Relaxed point defects in PbSr3Se4 (I4/mmm)

Each is one defect in a periodic cell, named by the atoms that it adds and removes. Nearby atoms may have rearranged, and its site needn't be the most stable one. Unless it was free, the lattice is the bulk crystal's, which may come from another functional.

One Se vacancy (Pb8Se31Sr24), relaxed in r2SCAN+rVV10:
63
Lattice="0 12.4261 0 12.4261 0 0 15.5326 15.5326 -12.4484" pbc="T T T"
Se 18.624 18.639 -12.432
Se 24.867 18.638 -12.435
Sr 18.633 21.751 -12.434
Sr 24.858 21.751 -12.438
Sr 15.532 24.854 -12.427
Se 18.638 24.854 -12.445
Sr 21.746 24.852 -12.446
Se 24.853 24.853 -12.447
Sr 12.445 12.423 -9.339
Sr 18.62 12.424 -9.338
Se 21.745 12.453 -9.334
Se 15.533 12.72 -9.336
Pb 15.533 15.53 -9.336
Pb 21.746 15.493 -9.338
Se 12.418 15.558 -9.338
Se 18.647 15.559 -9.336
Sr 12.387 18.663 -9.343
Sr 18.677 18.664 -9.338
Se 21.744 18.664 -9.338
Pb 15.533 21.335 -9.322
Se 12.406 21.737 -9.336
Se 18.655 21.737 -9.334
Pb 21.748 21.719 -9.327
Se 12.441 18.634 -6.262
Se 9.32 9.314 -6.228
Sr 12.435 9.315 -6.232
Se 15.533 9.297 -6.21
Sr 18.631 9.317 -6.234
Sr 9.321 12.423 -6.227
Se 12.427 12.424 -6.223
Sr 15.532 12.417 -6.248
Se 18.638 12.424 -6.22
Se 9.32 15.532 -6.226
Sr 12.428 15.534 -6.23
Sr 18.638 15.53 -6.227
Se 15.533 15.552 -6.218
Sr 9.324 18.638 -6.218
Se 18.625 18.633 -6.244
Sr 15.529 18.655 -6.177
Pb 6.216 6.213 -3.093
Se 9.317 6.21 -3.111
Pb 12.424 6.189 -3.071
Se 15.535 6.211 -3.106
Se 6.215 9.317 -3.113
Sr 9.321 9.319 -3.109
Se 12.425 9.342 -3.105
Sr 15.531 9.321 -3.106
Pb 6.212 12.416 -3.114
Se 9.318 12.426 -3.114
Pb 12.429 12.391 -3.112
Se 15.533 12.427 -3.122
Se 6.213 15.53 -3.11
Sr 9.317 15.531 -3.111
Sr 15.536 15.528 -3.108
Se 12.426 15.554 -3.109
Se 6.213 0.002 -0.002
Se 12.426 0.027 -0.011
Sr 6.213 3.107 -0.006
Sr 12.426 3.126 -0.046
Se 6.213 6.21 -0.015
Se 12.426 6.203 -0.044
Sr 3.105 12.424 -0.001
Sr 9.321 12.423 0
